Relaxed structures from a DFT study of Ru(cyclo[CCHCHCHCHCH])(chd) adsorbed on Ru(0001) precovered with 1.3 C6H6 per nm²

They can include metastable forms and reference structures, such as a clean host or a free molecule. Learned potentials proposed many of the starting structures, and made any amorphous part.

A slab (C24H25Ru101), relaxed in rev-vdW-DF2 with the first 50 atoms held:
150
Lattice="13.5531 0 0 -6.7765 11.7373 0 0 0 25" pbc="T T F"
Ru 0 1.565 6
Ru 2.711 1.565 6
Ru 5.421 1.565 6
Ru 8.132 1.565 6
Ru 10.842 1.565 6
Ru -1.355 3.912 6
Ru 1.355 3.912 6
Ru 4.066 3.912 6
Ru 6.777 3.912 6
Ru 9.487 3.912 6
Ru -2.711 6.26 6
Ru 0 6.26 6
Ru 2.711 6.26 6
Ru 5.421 6.26 6
Ru 8.132 6.26 6
Ru -4.066 8.607 6
Ru -1.355 8.607 6
Ru 1.355 8.607 6
Ru 4.066 8.607 6
Ru 6.776 8.607 6
Ru -5.421 10.955 6
Ru -2.711 10.955 6
Ru 0 10.955 6
Ru 2.711 10.955 6
Ru 5.421 10.955 6
Ru 1.355 0.782 8.138
Ru 4.066 0.782 8.138
Ru 6.777 0.782 8.138
Ru 9.487 0.782 8.138
Ru 12.198 0.782 8.138
Ru 0 3.13 8.138
Ru 2.711 3.13 8.138
Ru 5.421 3.13 8.138
Ru 8.132 3.13 8.138
Ru 10.843 3.13 8.138
Ru -1.355 5.477 8.138
Ru 1.355 5.477 8.138
Ru 4.066 5.477 8.138
Ru 6.777 5.477 8.138
Ru 9.487 5.477 8.138
Ru -2.711 7.825 8.138
Ru 0 7.825 8.138
Ru 2.711 7.825 8.138
Ru 5.421 7.825 8.138
Ru 8.132 7.825 8.138
Ru -4.066 10.172 8.138
Ru -1.355 10.172 8.138
Ru 1.355 10.172 8.138
Ru 4.066 10.172 8.138
Ru 6.777 10.172 8.138
Ru 8.111 1.573 10.247
Ru 0.009 1.562 10.266
Ru 2.713 1.567 10.265
Ru 5.415 1.568 10.258
Ru 10.854 1.559 10.256
Ru -1.36 3.912 10.284
Ru 1.353 3.918 10.277
Ru 4.065 3.907 10.267
Ru 6.772 3.912 10.278
Ru 9.494 3.913 10.28
Ru -2.705 6.259 10.258
Ru -0.005 6.258 10.268
Ru 2.71 6.261 10.28
Ru 5.415 6.257 10.276
Ru 8.139 6.262 10.283
Ru -4.066 8.603 10.284
Ru -1.354 8.605 10.262
Ru 1.362 8.609 10.284
Ru 4.071 8.618 10.271
Ru 6.78 8.606 10.252
Ru 2.712 10.944 10.257
Ru 5.414 10.947 10.278
Ru -5.422 10.961 10.284
Ru -2.705 10.951 10.288
Ru -0.006 10.951 10.283
Ru 1.33 0.797 12.318
Ru 6.799 0.771 12.315
Ru 9.443 0.795 12.286
Ru -0.025 3.105 12.313
Ru 8.167 3.137 12.322
Ru 10.834 3.067 12.341
Ru 1.366 5.491 12.314
Ru 4.046 5.474 12.315
Ru 6.815 5.452 12.31
Ru 9.467 5.458 12.323
Ru 2.716 7.822 12.32
Ru 8.127 7.803 12.318
Ru -4.057 10.175 12.305
Ru -1.332 10.165 12.32
Ru 1.366 10.202 12.335
Ru 4.066 0.73 12.432
Ru 12.209 0.81 12.36
Ru 2.656 3.149 12.442
Ru 5.468 3.149 12.429
Ru -1.355 5.421 12.435
Ru 0.051 7.849 12.435
Ru 5.439 7.754 12.424
Ru -2.751 7.852 12.438
Ru 6.842 10.174 12.431
Ru 4.04 10.191 12.529
Ru 10.404 0.388 14.493
C 3.369 1.082 14.525
C 4.801 1.098 14.516
C 2.624 2.342 14.528
C 5.52 2.373 14.508
C 3.327 3.591 14.526
C 4.79 3.607 14.511
C -2.063 5.791 14.519
C -0.63 5.786 14.52
C -2.791 7.059 14.522
C 0.105 7.052 14.523
C 6.408 8.002 14.486
C -2.072 8.299 14.521
C -0.609 8.295 14.522
C 7.062 9.309 14.516
C 4.808 10.442 14.496
C 6.273 10.502 14.536
C 4.98 7.919 14.567
C 4.187 9.14 14.559
H 6.989 7.138 14.824
H 2.863 0.203 14.935
H 5.333 0.229 14.913
H 1.61 2.321 14.937
H 6.54 2.379 14.9
H 2.821 4.468 14.938
H 5.289 4.494 14.913
H -2.58 4.918 14.923
H -0.119 4.907 14.924
H -3.806 7.047 14.929
H 1.12 7.041 14.928
H 3.163 9.064 14.937
H -2.568 9.184 14.93
H -0.104 9.18 14.921
H 8.089 9.351 14.891
H 6.736 11.425 14.891
H 4.525 7.015 14.981
H 10.02 3.019 15.512
H -1.155 2.148 15.589
C 10.26 2.026 15.897
H 8.179 1.327 15.979
C 11.595 1.505 15.965
C 9.227 1.077 16.152
C 2.893 11.481 16.444
H 2.122 10.701 16.465
H 12.916 0.104 16.946
C 11.947 0.592 17.127
H 4.477 10.257 17.219
C 4.073 11.27 17.373
H 12.089 1.218 18.029
H 3.727 11.308 18.423

A slab (C24H25Ru101), relaxed in rev-vdW-DF2 with the first 50 atoms held:
150
Lattice="13.5531 0 0 -6.7765 11.7373 0 0 0 25" pbc="T T F"
Ru 0 1.565 6
Ru 2.711 1.565 6
Ru 5.421 1.565 6
Ru 8.132 1.565 6
Ru 10.842 1.565 6
Ru -1.355 3.912 6
Ru 1.355 3.912 6
Ru 4.066 3.912 6
Ru 6.777 3.912 6
Ru 9.487 3.912 6
Ru -2.711 6.26 6
Ru 0 6.26 6
Ru 2.711 6.26 6
Ru 5.421 6.26 6
Ru 8.132 6.26 6
Ru -4.066 8.607 6
Ru -1.355 8.607 6
Ru 1.355 8.607 6
Ru 4.066 8.607 6
Ru 6.776 8.607 6
Ru -5.421 10.955 6
Ru -2.711 10.955 6
Ru 0 10.955 6
Ru 2.711 10.955 6
Ru 5.421 10.955 6
Ru 1.355 0.782 8.138
Ru 4.066 0.782 8.138
Ru 6.777 0.782 8.138
Ru 9.487 0.782 8.138
Ru 12.198 0.782 8.138
Ru 0 3.13 8.138
Ru 2.711 3.13 8.138
Ru 5.421 3.13 8.138
Ru 8.132 3.13 8.138
Ru 10.843 3.13 8.138
Ru -1.355 5.477 8.138
Ru 1.355 5.477 8.138
Ru 4.066 5.477 8.138
Ru 6.777 5.477 8.138
Ru 9.487 5.477 8.138
Ru -2.711 7.825 8.138
Ru 0 7.825 8.138
Ru 2.711 7.825 8.138
Ru 5.421 7.825 8.138
Ru 8.132 7.825 8.138
Ru -4.066 10.172 8.138
Ru -1.355 10.172 8.138
Ru 1.355 10.172 8.138
Ru 4.066 10.172 8.138
Ru 6.777 10.172 8.138
Ru 1.354 3.914 10.247
Ru 8.127 6.244 10.238
Ru 0.005 1.564 10.292
Ru 2.704 1.56 10.269
Ru 5.419 1.568 10.279
Ru 8.128 1.567 10.274
Ru 10.849 1.563 10.274
Ru -1.356 3.919 10.272
Ru 4.063 3.917 10.273
Ru 6.773 3.907 10.26
Ru 9.492 3.904 10.251
Ru -2.714 6.274 10.291
Ru -0.003 6.261 10.281
Ru 2.713 6.256 10.289
Ru 5.415 6.262 10.28
Ru -4.059 8.613 10.27
Ru -1.357 8.616 10.274
Ru 1.356 8.609 10.263
Ru 4.061 8.616 10.286
Ru 6.77 8.617 10.26
Ru -2.705 10.95 10.26
Ru -5.425 10.951 10.286
Ru 0.009 10.964 10.286
Ru 2.709 10.952 10.25
Ru 5.425 10.962 10.287
Ru 1.36 0.739 12.343
Ru 4.1 0.751 12.323
Ru 6.718 0.804 12.344
Ru 12.218 0.78 12.344
Ru 5.431 3.096 12.319
Ru 10.851 3.116 12.32
Ru -1.354 5.518 12.336
Ru 4.066 5.513 12.344
Ru -0.047 7.844 12.319
Ru 2.724 7.832 12.341
Ru 5.408 7.82 12.316
Ru 8.155 7.837 12.324
Ru -1.369 10.178 12.336
Ru 9.49 0.808 12.359
Ru -0.031 3.126 12.37
Ru 2.741 3.103 12.379
Ru 8.122 3.16 12.377
Ru 1.356 5.523 12.384
Ru 6.714 5.488 12.397
Ru 9.529 5.481 12.366
Ru -2.663 7.856 12.386
Ru 1.326 10.149 12.384
Ru 6.832 10.135 12.364
Ru -4.076 10.211 12.368
Ru 4.114 10.169 12.399
C 8.49 6.716 14.287
C 9.59 0.572 14.495
C 1.456 2.537 14.457
C 0.169 3.197 14.514
C 2.684 3.283 14.526
C 7.97 3.78 14.501
C 9.307 4.327 14.492
C 0.139 4.639 14.469
C 2.618 4.726 14.461
C 6.882 4.756 14.536
C 1.353 5.414 14.536
C 9.563 5.739 14.486
C 7.134 6.163 14.464
Ru -4.507 8.748 14.475
C 2.697 9.426 14.463
C 3.981 10.08 14.548
C 1.469 10.185 14.533
C 4.028 11.513 14.458
C 1.544 11.621 14.465
H 1.489 1.478 14.742
H 3.517 5.292 14.749
H 2.658 8.363 14.746
H 11.745 0.267 14.752
H 7.421 0.448 14.751
H 10.139 3.669 14.783
H -0.793 5.142 14.764
H -3.011 6.089 14.822
H 6.357 6.849 14.816
H 3.574 2.807 14.944
H 5.919 4.418 14.933
H 4.84 9.532 14.943
H 0.575 9.717 14.95
H 9.639 1.553 14.971
H -0.672 2.664 14.966
H 7.805 2.834 15.027
H 1.31 6.421 14.958
H -3.584 11.531 14.98
H -2.044 9.692 15.61
C -4 10.699 15.558
H -5.98 11.481 15.727
C -3.101 9.655 15.884
C -3.682 8.47 16.44
C -5.224 11.019 16.385
C 8.445 8.511 16.565
H -3.08 7.587 16.658
H 7.949 7.57 16.824
H 6.663 9.678 16.837
H 1.809 0.043 17.148
C 7.742 9.76 17.05
H 7.83 9.825 18.151

A slab (C24H25Ru101), relaxed in rev-vdW-DF2 with the first 50 atoms held:
150
Lattice="13.5531 0 0 -6.7765 11.7373 0 0 0 25" pbc="T T F"
Ru 0 1.565 6
Ru 2.711 1.565 6
Ru 5.421 1.565 6
Ru 8.132 1.565 6
Ru 10.842 1.565 6
Ru -1.355 3.912 6
Ru 1.355 3.912 6
Ru 4.066 3.912 6
Ru 6.777 3.912 6
Ru 9.487 3.912 6
Ru -2.711 6.26 6
Ru 0 6.26 6
Ru 2.711 6.26 6
Ru 5.421 6.26 6
Ru 8.132 6.26 6
Ru -4.066 8.607 6
Ru -1.355 8.607 6
Ru 1.355 8.607 6
Ru 4.066 8.607 6
Ru 6.776 8.607 6
Ru -5.421 10.955 6
Ru -2.711 10.955 6
Ru 0 10.955 6
Ru 2.711 10.955 6
Ru 5.421 10.955 6
Ru 1.355 0.782 8.138
Ru 4.066 0.782 8.138
Ru 6.777 0.782 8.138
Ru 9.487 0.782 8.138
Ru 12.198 0.782 8.138
Ru 0 3.13 8.138
Ru 2.711 3.13 8.138
Ru 5.421 3.13 8.138
Ru 8.132 3.13 8.138
Ru 10.843 3.13 8.138
Ru -1.355 5.477 8.138
Ru 1.355 5.477 8.138
Ru 4.066 5.477 8.138
Ru 6.777 5.477 8.138
Ru 9.487 5.477 8.138
Ru -2.711 7.825 8.138
Ru 0 7.825 8.138
Ru 2.711 7.825 8.138
Ru 5.421 7.825 8.138
Ru 8.132 7.825 8.138
Ru -4.066 10.172 8.138
Ru -1.355 10.172 8.138
Ru 1.355 10.172 8.138
Ru 4.066 10.172 8.138
Ru 6.777 10.172 8.138
Ru 1.353 3.898 10.243
Ru 2.716 6.266 10.233
Ru -0.002 1.563 10.275
Ru 2.711 1.554 10.274
Ru 5.426 1.574 10.292
Ru 8.134 1.555 10.253
Ru 10.844 1.573 10.277
Ru -1.354 3.921 10.283
Ru 4.066 3.91 10.269
Ru 6.767 3.91 10.28
Ru 9.481 3.914 10.27
Ru -2.706 6.259 10.282
Ru -0.013 6.267 10.256
Ru 5.433 6.261 10.266
Ru 8.146 6.261 10.285
Ru -4.064 8.608 10.274
Ru -1.357 8.61 10.262
Ru 1.355 8.602 10.276
Ru 4.065 8.611 10.259
Ru 6.79 8.616 10.277
Ru -5.418 10.949 10.257
Ru -2.702 10.951 10.28
Ru 0.001 10.957 10.28
Ru 2.712 10.957 10.274
Ru 5.421 10.963 10.274
Ru 4.102 0.753 12.323
Ru 6.754 0.77 12.335
Ru 12.19 0.789 12.32
Ru -0.009 3.146 12.323
Ru 1.385 5.468 12.321
Ru 6.79 5.526 12.313
Ru 9.517 5.519 12.332
Ru -2.681 7.801 12.334
Ru 5.412 7.84 12.302
Ru 2.705 7.862 12.325
Ru -1.299 10.149 12.332
Ru 1.348 10.145 12.326
Ru 4.039 10.127 12.313
Ru 9.512 0.719 12.424
Ru 1.354 0.771 12.365
Ru 2.693 3.094 12.399
Ru 8.077 3.141 12.405
Ru 5.377 3.173 12.396
Ru 10.867 3.158 12.43
Ru -1.306 5.484 12.391
Ru 4.105 5.542 12.377
Ru 0.014 7.844 12.384
Ru 8.134 7.787 12.368
Ru 6.731 10.15 12.399
Ru -4.004 10.162 12.407
C 2.164 5.179 14.298
C 7.981 9.193 14.446
C 1.454 0.342 14.492
C 8.833 0.947 14.508
C 10.252 1.128 14.521
C 7.955 2.108 14.467
C 10.826 2.476 14.537
C 8.501 3.432 14.52
C 9.949 3.608 14.498
C 2.217 3.72 14.485
C 4.747 3.66 14.5
C 4.696 5.12 14.524
C 3.465 5.843 14.468
Ru 0.362 6.229 14.486
C -4.263 9.799 14.544
C -4.144 11.222 14.498
C 6.935 11.434 14.487
C 3.447 2.998 14.553
C 6.796 10.009 14.556
H 7.892 8.13 14.725
H 12.859 0.307 14.796
H 6.931 1.95 14.812
H 1.292 3.232 14.814
H 10.328 4.574 14.837
H 3.47 6.902 14.752
H -3.19 11.652 14.827
H 8.419 0.016 14.902
H 10.848 0.309 14.929
H 3.435 1.983 14.949
H 7.9 4.242 14.941
H 5.593 5.657 14.855
H -3.442 9.196 14.93
H 5.873 9.57 14.938
H 1.515 1.293 15.025
H 11.824 2.606 14.968
H 5.537 3.205 15.111
H -1.438 9.045 15.208
H -2.727 7.107 15.323
H 0.997 8.862 15.432
C 0.355 8.033 15.744
H -1.708 4.918 16.015
C -1.146 5.855 16.036
C -1.09 8.386 16.023
C -1.973 7.124 16.132
C 0.967 6.952 16.444
C 0.158 5.792 16.613
H 2.027 6.938 16.706
H 0.584 4.866 17.005
H -1.141 8.979 16.957
H -2.534 7.125 17.087

A slab (C24H25Ru101), relaxed in rev-vdW-DF2 with the first 50 atoms held:
150
Lattice="13.5531 0 0 -6.7765 11.7373 0 0 0 25" pbc="T T F"
Ru 0 1.565 6
Ru 2.711 1.565 6
Ru 5.421 1.565 6
Ru 8.132 1.565 6
Ru 10.842 1.565 6
Ru -1.355 3.912 6
Ru 1.355 3.912 6
Ru 4.066 3.912 6
Ru 6.777 3.912 6
Ru 9.487 3.912 6
Ru -2.711 6.26 6
Ru 0 6.26 6
Ru 2.711 6.26 6
Ru 5.421 6.26 6
Ru 8.132 6.26 6
Ru -4.066 8.607 6
Ru -1.355 8.607 6
Ru 1.355 8.607 6
Ru 4.066 8.607 6
Ru 6.776 8.607 6
Ru -5.421 10.955 6
Ru -2.711 10.955 6
Ru 0 10.955 6
Ru 2.711 10.955 6
Ru 5.421 10.955 6
Ru 1.355 0.782 8.138
Ru 4.066 0.782 8.138
Ru 6.777 0.782 8.138
Ru 9.487 0.782 8.138
Ru 12.198 0.782 8.138
Ru 0 3.13 8.138
Ru 2.711 3.13 8.138
Ru 5.421 3.13 8.138
Ru 8.132 3.13 8.138
Ru 10.843 3.13 8.138
Ru -1.355 5.477 8.138
Ru 1.355 5.477 8.138
Ru 4.066 5.477 8.138
Ru 6.777 5.477 8.138
Ru 9.487 5.477 8.138
Ru -2.711 7.825 8.138
Ru 0 7.825 8.138
Ru 2.711 7.825 8.138
Ru 5.421 7.825 8.138
Ru 8.132 7.825 8.138
Ru -4.066 10.172 8.138
Ru -1.355 10.172 8.138
Ru 1.355 10.172 8.138
Ru 4.066 10.172 8.138
Ru 6.777 10.172 8.138
Ru 8.135 6.245 10.247
Ru -4.052 8.611 10.243
Ru 6.762 8.611 10.233
Ru 0.004 1.562 10.283
Ru 2.695 1.561 10.3
Ru 5.42 1.575 10.285
Ru 8.139 1.56 10.276
Ru 10.835 1.568 10.281
Ru -1.358 3.911 10.278
Ru 1.347 3.922 10.26
Ru 4.061 3.908 10.269
Ru 6.77 3.916 10.274
Ru 9.483 3.919 10.279
Ru -2.717 6.257 10.283
Ru 0 6.259 10.289
Ru 2.719 6.255 10.26
Ru 5.428 6.257 10.276
Ru -1.352 8.613 10.276
Ru 1.355 8.602 10.275
Ru 4.06 8.603 10.259
Ru -5.425 10.956 10.271
Ru -2.701 10.964 10.277
Ru 0.007 10.96 10.254
Ru 2.704 10.964 10.274
Ru 5.415 10.963 10.259
Ru 4.082 0.8 12.315
Ru 12.157 0.792 12.322
Ru -0.024 3.11 12.331
Ru 10.835 3.139 12.336
Ru 5.456 3.165 12.325
Ru 8.136 3.151 12.327
Ru -1.389 5.479 12.333
Ru -2.697 7.794 12.33
Ru -0.025 7.809 12.327
Ru 2.749 7.821 12.314
Ru 5.407 7.822 12.309
Ru 8.133 7.846 12.3
Ru 4.07 10.147 12.299
Ru 1.333 0.723 12.405
Ru 6.761 0.826 12.414
Ru 9.524 0.798 12.373
Ru 2.688 3.089 12.422
Ru 1.318 5.524 12.423
Ru 4.121 5.476 12.434
Ru 6.803 5.491 12.382
Ru 9.523 5.477 12.402
Ru 1.407 10.142 12.395
Ru -4.019 10.172 12.39
Ru -1.335 10.173 12.361
Ru 6.706 10.165 12.388
C 8.053 8.628 14.293
C 1.637 11.672 14.445
C 5.943 0.137 14.508
C 3.216 3.376 14.53
C 1.795 3.561 14.491
C 4.091 4.547 14.516
C 1.221 4.902 14.52
C 3.538 5.868 14.527
C 2.087 6.044 14.5
Ru 8.145 6.525 14.466
C -4.271 9.417 14.463
C 6.823 9.416 14.474
C 0.236 9.63 14.469
C 1.532 10.235 14.548
C -0.979 10.422 14.487
C -4.272 10.844 14.543
C 6.821 10.845 14.546
C -5.502 11.63 14.511
C 7.228 0.758 14.551
H 9.376 0.394 14.729
H 0.139 8.573 14.755
H -3.375 8.869 14.773
H 5.912 8.883 14.772
H 5.092 0.729 14.861
H 7.335 1.77 14.947
H 1.155 2.753 14.855
H 5.108 4.416 14.891
H 0.212 5.01 14.924
H 4.141 6.683 14.935
H 1.695 6.988 14.888
H 2.383 9.662 14.923
H -3.385 11.34 14.937
H 5.91 11.346 14.89
H 3.608 2.457 14.975
H 9.656 4.115 15.031
H -1.823 9.992 15.028
H 1.275 0.81 15.113
H 7.186 3.977 15.386
C 9.169 4.91 15.605
C 7.764 4.815 15.78
H -2.564 5.908 16.099
C 7.115 5.973 16.314
H 6.026 6.036 16.372
C 10.051 5.625 16.603
C 7.967 7.062 16.627
H 7.487 8.012 16.879
H -3.605 7.774 17.013
C 9.353 6.865 17.2
H 10.331 4.913 17.403
H 9.279 6.777 18.301
